Relaxed structures: Sb3Pt on amorphous ZrO2

The learned potential PET-MAD made the oxide and the electrode by melting and quenching. DFT then relaxed the atoms toward forces of 0.1 eV/Å.

A periodic stack of oxide and electrode (O84Pt12Sb36Zr42), relaxed in r2SCAN:
174
Lattice="10.5 0 0 0 10.5 0 0 0 28.1708" pbc="T T T"
Zr 6.565 8.599 0.167
Zr 3.963 0.14 0.437
Zr 7.852 1.946 0.435
Zr 3.604 3.533 0.637
O 0.183 5.429 0.755
O 7.06 0.093 0.913
O 7.229 3.912 1.007
O 1.728 2.78 1.208
O 5.817 6.804 1.189
Zr 9.746 7.045 1.175
O 9.615 2.899 1.385
O 4.822 9.091 1.41
O 2.14 10.411 1.377
O 4.553 1.748 1.773
O 2.289 7.677 1.782
O 8.013 8.388 1.756
O 10.23 0.264 1.942
O 3.97 4.971 2.017
Zr 4.146 7.355 2.365
O 8.604 5.845 2.538
O 7.661 1.79 2.645
Zr 8.326 10.145 2.577
Zr 0.695 2.087 2.738
Zr 8.144 3.859 2.874
Zr 1.502 9.099 2.984
O 10.258 7.898 3.099
Zr 5.63 1.442 3.559
O 3.443 8.868 3.736
O 6.044 3.557 3.812
O 6.58 10.16 3.765
O 2.409 3.09 3.852
O 9.975 3.33 3.866
O 1.261 0.551 4.047
Zr 3.933 4.591 3.996
O 2.545 6.062 4.172
O 5.111 6.441 4.151
Zr 8.867 6.837 4.293
O 9.114 10.111 4.552
O 4.04 0.926 4.783
O 8.104 4.821 4.811
O 7.512 7.88 5.326
O 1.32 8.712 5.307
O 6.642 1.565 5.53
O 10.225 6.169 5.577
Zr 3.467 9.546 5.642
Zr 2.634 2.273 5.686
Zr 7.325 10.168 5.727
Zr 0.235 0.059 5.845
O 4.273 3.53 5.753
Zr 10.036 3.963 5.813
Zr 6.643 3.682 5.923
Zr 1.782 6.511 5.867
O 0.48 2.104 6.016
Zr 5.627 7.141 5.963
O 1.565 4.497 6.248
O 5.469 9.29 6.203
O 3.577 7.476 6.378
O 2.267 0.352 6.606
O 8.431 3.285 6.81
O 6.081 5.412 6.76
O 8.958 0.184 7.005
Sb 8.768 1.475 8.777
Sb 5.703 1.772 9.199
Sb 7.082 7.723 9.192
Sb 1.162 8.329 9.221
Sb 1.744 1.765 9.368
Sb 1.638 4.73 9.378
Sb 8.495 5.16 9.469
Sb 4.528 9.715 9.686
Sb 4.52 5.351 10.168
Sb 9.126 9.48 10.171
Pt 6.536 3.777 10.686
Sb 0.003 6.462 11.169
Pt 5.311 7.688 11.2
Pt 2.55 9.118 11.26
Pt 2.797 3.304 11.371
Sb 8.521 2.634 11.968
Sb 1.369 0.837 12.128
Pt 9.15 0.092 12.581
Sb 5.017 3.172 12.768
Sb 6.707 9.414 12.758
Sb 1.65 4.834 13.129
Sb 3.566 7.331 13.196
Sb 8.304 6.244 13.433
Pt 9.738 4.019 13.804
Pt 2.56 9.657 13.997
Sb 4.775 0.557 14.07
Sb 10.455 9.044 14.407
Sb 9.633 1.58 14.824
Sb 6.288 4.821 14.847
Sb 6.538 8.536 15.544
Pt 4.549 6.734 15.647
Sb 2.819 4.759 15.777
Pt 8.889 7.442 15.769
Pt 1.164 0.406 16.068
Sb 9.675 4.972 16.271
Sb 3.236 9.082 16.556
Pt 5.466 0.201 16.651
Sb 3.287 1.9 16.846
Sb 7.638 1.82 16.951
Pt 7.351 4.465 17.311
Sb 5.048 5.488 18.031
Sb 1.31 5.767 17.997
Sb 10.134 0.698 18.16
Sb 8.975 8.474 18.162
Sb 6.537 9.785 18.947
Sb 2.939 3.684 19.117
Sb 8.042 5.766 19.466
Sb 5.637 7.292 20.098
O 0.708 3.75 21.227
O 2.171 6.597 21.261
O 5.125 3.956 21.692
O 3.595 9.658 21.679
O 8.215 2.43 21.753
O 9.639 6.777 21.864
O 7.544 8.925 21.928
Zr 0.643 5.56 22.071
Zr 7.705 0.322 22.244
O 9.91 0.396 22.151
Zr 3.3 7.792 22.348
O 5.893 1.164 22.396
Zr 10.122 2.549 22.369
O 3 2.27 22.709
Zr 6.767 3.657 22.674
Zr 4.042 0.58 22.977
Zr 3.634 4.149 23.074
Zr 8.226 7.397 23.091
O 4.395 6.313 23.214
O 9.746 4.275 23.336
O 7.24 5.529 23.334
O 1.774 8.429 23.584
O 1.889 5.265 23.673
Zr 0.36 10.082 23.759
O 9.497 8.674 24.066
O 5.312 4.021 24.217
O 7.689 0.232 24.313
O 10.332 1.696 24.305
O 4.343 9.2 24.273
O 2.25 0.253 24.409
O 6.584 7.991 24.358
O 7.633 2.868 24.55
Zr 5.659 6.33 24.92
O 4.794 1.215 24.966
O 8.876 6.552 25.052
O 3.081 3.576 25.188
Zr 8.814 4.55 25.177
Zr 6.096 9.795 25.337
Zr 2.691 8.663 25.489
Zr 8.86 1.306 25.727
O 3.618 6.833 25.657
Zr 2.6 1.712 25.78
Zr 2.019 5.486 25.764
Zr 5.612 2.921 25.94
O 10.411 10.072 25.855
O 6.887 4.872 26.024
O 1.104 7.406 25.983
O 0.182 4.74 26.07
Zr 9.492 8.113 26.172
O 7.731 9.186 26.585
O 6.888 1.611 26.776
O 5.907 7.136 26.832
O 8.985 3.159 26.863
O 1.046 1.872 26.992
O 2.507 10.093 27.014
O 5.165 9.754 27.123
O 3.939 1.913 27.362
O 5.069 4.189 27.531
O 2.324 4.49 27.555
O 9.248 0.801 27.708
O 8.371 6.767 27.827
Zr 0.311 3.72 27.944
Zr 6.63 5.541 28.007
Zr 0.593 10.491 28.014
O 10.38 8.598 28.115

A periodic stack of oxide and electrode (O84Pt12Sb36Zr42), relaxed in r2SCAN:
174
Lattice="10.5 0 0 0 10.5 0 0 0 27.6814" pbc="T T T"
O 8.893 4.041 0.032
O 3.806 2.988 0.057
Zr 1.498 5.365 0.097
Zr 3.605 8.27 0.102
Zr 7.707 2.304 0.166
O 0.391 0.792 0.401
Zr 1.915 2.151 0.653
O 4.685 6.517 0.719
O 5.83 1.517 0.753
O 8.295 0.493 0.858
O 6.56 4.122 1.046
O 6.538 8.792 1.228
O 7.96 6.445 1.347
O 2.261 6.982 1.26
O 10.489 5.916 1.513
O 1.72 3.958 1.586
O 9.303 8.855 1.72
O 3.364 1.05 1.797
Zr 4.89 3.288 1.762
Zr 8.894 4.715 2.062
Zr 5.302 10.425 2.062
Zr 9.844 0.477 2.193
O 3.988 8.783 2.192
O 8.708 2.499 2.293
Zr 0.55 7.655 2.444
O 0.982 1.793 2.758
Zr 7.577 7.96 2.829
O 0.982 9.667 2.766
O 3.785 4.658 2.883
Zr 3.973 6.749 2.877
O 6.039 6.605 3.081
O 5.462 2.033 3.187
O 6.886 9.955 3.354
Zr 2.405 0.447 3.507
Zr 1.744 3.797 3.706
O 10.199 4.104 3.684
O 7.625 4.487 3.84
O 2.007 7.146 3.837
O 9.506 7.202 3.769
O 9.32 0.579 4.243
O 4.263 10.423 4.319
O 2.945 2.321 4.37
Zr 8.682 2.739 4.421
O 4.354 6.708 4.936
O 7.306 7.957 4.889
Zr 6.358 5.783 4.998
Zr 4.954 2.362 5.173
Zr 7.261 10.091 5.338
O 7.037 1.681 5.35
O 2.078 4.773 5.41
O 1.761 10.442 5.507
O 5.375 4.186 5.644
Zr 2.389 6.65 5.772
Zr 9.176 7.318 5.798
O 10.013 2.349 5.931
Zr 10.416 0.456 6.052
O 7.928 5.89 6.297
O 9.048 9.416 6.255
Zr 3.903 10.027 6.266
O 0.551 7.163 6.364
O 5.821 9.642 6.546
O 4.21 1.383 6.774
O 3.283 8.164 7.087
Sb 2.171 3.871 8.872
Sb 9.068 0.891 9.01
Sb 5.776 4.965 8.96
Sb 3.92 8.235 9.052
Sb 1.494 0.07 9.287
Sb 9.696 3.777 9.477
Sb 10.005 7.508 9.609
Sb 7.068 8.302 9.728
Sb 5.278 1.092 9.814
Pt 8.009 5.826 10.123
Pt 3.393 5.947 10.121
Pt 2.835 1.948 10.637
Pt 6.699 3.238 10.755
Sb 4.312 3.96 11.641
Sb 7.966 1.122 11.707
Sb 0.426 9.531 11.719
Sb 0.702 3.087 11.825
Sb 1.309 6.251 11.754
Pt 6.106 9.681 11.813
Sb 4.568 7.441 12.146
Sb 3.623 0.268 12.642
Sb 7.526 5.001 12.597
Pt 2.343 8.412 13.242
Pt 10.182 1.098 13.314
Pt 5.196 5.439 13.816
Sb 7.466 8.698 14.026
Sb 2.064 1.96 14.67
Sb 2.702 6.047 14.871
Sb 0.442 9.548 14.957
Sb 8.557 1.974 15.19
Pt 7.373 4.283 15.366
Sb 10.055 5.331 15.351
Sb 6.023 0.181 15.5
Sb 4.844 3.426 15.587
Sb 3.518 8.875 15.63
Pt 9.207 7.779 15.908
Sb 6.508 6.807 15.984
Pt 2.014 0.324 16.72
Pt 9.897 1.62 17.431
Sb 3.534 4.585 17.798
Sb 8.889 9.739 17.812
Sb 7.912 3.475 17.927
Sb 0.252 4.173 17.903
Sb 6.068 9.523 18.142
Sb 3.787 1.776 18.298
Sb 10.196 7.328 18.378
Sb 2.219 8.798 18.611
Sb 1.194 0.916 19.276
Zr 6.077 1.254 20.511
O 7.677 0.131 20.686
O 7.347 2.807 20.695
O 5.057 6.466 20.923
O 2.638 4.724 21.044
O 4.684 2.561 21.485
Zr 4.497 4.654 21.589
O 1.027 7.129 21.633
O 7.389 8.033 21.601
O 5.112 10.331 21.698
O 10.497 3.087 21.77
O 0.045 10.065 21.76
Zr 0.886 5.154 21.888
O 9.187 5.276 21.884
Zr 5.275 8.183 21.851
Zr 8.448 3.303 22.228
Zr 8.576 9.729 22.186
O 2.467 0.083 22.506
O 6.692 4.749 22.701
Zr 1.404 8.787 22.723
O 3.449 7.992 22.846
Zr 0.704 1.408 22.875
Zr 7.913 6.486 22.886
O 8.973 1.28 23.01
Zr 4.117 1.219 23.101
O 2.455 2.474 23.19
O 9.438 8.012 23.331
O 6.254 1.959 23.436
O 4.219 4.961 23.605
O 5.968 7.472 23.663
O 1.586 5.183 23.751
O 7.351 9.832 23.839
O 0.623 10.382 24.343
O 8.13 3.391 24.354
O 0.372 2.857 24.519
Zr 5.946 3.849 24.514
Zr 3.276 6.653 24.469
O 1.47 7.715 24.534
Zr 7.685 1.221 24.715
O 8.807 5.839 24.658
O 4.701 0.07 24.81
O 4.183 2.697 24.951
Zr 2.285 3.594 24.959
Zr 10.075 7.346 25.178
Zr 5.943 8.923 25.168
Zr 9.613 3.936 25.74
O 4.266 7.811 25.829
O 6.184 5.116 25.975
O 6.432 2.392 26.105
O 2.793 5.435 26.097
O 8.992 1.895 26.253
Zr 0.9 10.347 26.314
O 7.031 10.363 26.285
O 0.059 5.823 26.435
O 9.705 8.935 26.379
O 2.473 1.17 26.466
O 7.08 7.717 26.483
Zr 4.639 1.327 26.608
O 1.135 3.499 26.812
O 1.853 8.848 27.082
Zr 8.068 9.186 27.605
O 4.582 9.993 27.585
Zr 6.446 6.059 27.672

A periodic stack of oxide and electrode (O84Pt12Sb36Zr42), relaxed in r2SCAN:
174
Lattice="10.5 0 0 0 10.5 0 0 0 27.8008" pbc="T T T"
Zr 7.387 5.703 0.326
Zr 9.336 8.961 0.262
Zr 4.137 7.455 0.354
O 2.988 0.5 0.528
O 5.287 9.148 0.5
Zr 10.294 4.051 0.61
O 8.927 2.314 0.692
O 1.565 2.75 0.841
O 7.885 7.69 1.007
O 2.38 8.28 0.99
Zr 6.816 2.373 1.074
O 1.245 5.283 1.071
O 0.401 10.468 1.087
O 5.621 6.398 1.24
O 10.355 7.878 1.609
O 5.688 0.898 1.752
O 3.673 4.074 1.833
O 6.702 4.3 1.766
O 8.946 5.33 1.83
O 8.364 10.119 1.781
Zr 6.412 9.539 2.229
Zr 2.337 9.954 2.171
Zr 1.523 6.754 2.364
Zr 9.718 1.173 2.489
O 3.655 6.925 2.61
O 10.265 3.241 2.685
Zr 4.971 5.232 2.826
O 7.813 2.102 3.015
Zr 2.057 3.128 2.982
Zr 8.815 7.294 2.966
O 4.157 9.656 3.179
O 1.293 0.98 3.252
Zr 8.241 4.075 3.411
O 6.799 8.013 3.493
O 3.656 2.146 3.666
O 2.239 5.011 3.773
O 0.115 6.538 3.783
O 1.773 8.586 3.75
O 6.6 0.063 4.144
O 6.101 4.025 4.071
O 8.118 5.874 4.369
O 9.584 0.936 4.501
O 9.135 8.549 4.525
Zr 3.81 7.822 4.595
Zr 4.555 0.713 4.679
O 4.769 6.019 4.794
O 1.271 3.009 5.114
Zr 7.694 1.483 5.238
Zr 1.04 0.954 5.392
O 8.507 3.468 5.364
Zr 0.449 7.939 5.389
Zr 7.17 8.811 5.51
O 5.091 8.927 5.643
O 2.907 0.374 5.676
Zr 1.738 4.926 5.733
O 5.682 2.057 5.813
O 2.322 7.031 5.764
Zr 5.242 4.15 5.92
Zr 8.396 5.512 6.336
O 0.517 9.694 6.251
O 10.449 5.928 6.393
O 7.783 10.452 6.471
O 3.368 4.324 6.631
O 7.781 7.33 6.691
O 6.669 4.723 7.085
Sb 0.49 1.953 8.729
Sb 7.502 2.065 8.788
Sb 0.166 9.602 9.17
Sb 0.456 5.52 9.623
Sb 4.21 1.885 9.788
Sb 7.723 5.552 9.903
Sb 7.848 9.85 9.885
Sb 2.641 7.833 10.118
Pt 9.303 3.348 10.303
Pt 1.908 3.263 10.497
Pt 6.197 3.554 10.708
Sb 3.899 5.018 10.777
Sb 8.051 1.464 11.916
Pt 0.802 6.955 11.897
Sb 0.66 9.766 11.991
Pt 5.398 1.357 12.177
Sb 5.483 9.29 12.338
Sb 0.134 4.435 12.443
Sb 7.19 6.927 12.408
Sb 2.755 1.604 12.525
Pt 2.992 8.591 12.578
Pt 2.783 4.249 13.162
Sb 5.486 3.768 13.406
Sb 9.622 7.45 13.858
Sb 3.574 6.551 14.075
Pt 6.16 6.028 14.717
Sb 2.802 10.189 14.822
Sb 9.201 1.799 14.912
Sb 6.246 8.825 15.146
Sb 8.685 5.036 15.366
Sb 1.946 3.578 15.581
Sb 10.023 9.478 16.023
Sb 5.74 2.048 16.107
Pt 1.062 1.163 16.178
Sb 1.739 7.145 16.264
Pt 7.65 0.186 16.369
Pt 4.643 10.21 16.645
Sb 5.574 5.934 17.281
Pt 0.729 5.042 17.449
Sb 3.301 4.249 18.085
Sb 3.753 8.171 18.061
Sb 8.364 5.164 18.218
Sb 3.15 1.153 18.324
Sb 0.118 2.43 18.339
Sb 7.657 1.846 18.551
Sb 7.96 9.375 18.72
Sb 0.413 9.58 19.031
Sb 0.003 6.714 19.393
O 4.756 9.367 20.989
O 1.073 4.433 21.187
O 2.424 7.529 21.188
O 0.423 9.798 21.161
O 3.608 2.561 21.317
O 8.231 5.217 21.342
O 4.548 5.656 21.452
Zr 3.909 0.615 21.579
O 6.352 7.523 21.614
Zr 2.993 4.342 21.663
O 8.227 0.275 21.95
O 9.109 2.677 22.115
Zr 4.196 7.626 22.088
Zr 6.669 9.476 22.086
Zr 9.902 4.636 22.194
Zr 6.599 5.65 22.309
O 5.739 0.881 22.422
Zr 0.992 8.111 22.429
Zr 10.198 0.759 22.484
O 2.799 10.208 22.885
Zr 7.381 2.041 23.002
O 6.271 3.786 23.017
O 10.377 6.598 23.147
O 1.026 2.04 23.298
O 2.658 4.514 23.622
O 5.154 8.857 23.597
O 0.104 9.553 23.635
O 7.725 8.732 23.702
O 2.614 7.639 23.79
O 5.071 6.249 23.953
O 9.931 4.23 24.227
O 7.584 5.995 24.234
O 8.888 1.005 24.331
Zr 1.28 3.355 24.739
Zr 3.291 9.527 24.78
O 7.081 2.549 24.933
Zr 6.361 7.772 25.029
Zr 9.102 9.504 25.012
Zr 6.299 4.444 25.219
Zr 3.348 6.03 25.175
Zr 9.993 6.082 25.285
O 4.643 0.194 25.574
O 1.345 5.412 25.615
O 4.389 4.277 25.67
O 1.804 10.201 25.899
O 4.156 7.9 25.984
O 10.045 7.988 26.089
O 2.441 2.485 26.183
Zr 8.48 1.981 26.306
O 7.585 8.809 26.272
O 10.453 2.77 26.472
O 6.33 6.226 26.454
O 9.613 0.172 26.708
O 7.295 3.807 27.038
O 9.312 5.413 27.049
Zr 1.188 1.031 27.209
O 6.969 1.03 27.253
O 3.366 5.799 27.287
Zr 4.903 0.543 27.473
Zr 3.328 3.741 27.619
O 4.925 2.599 27.776
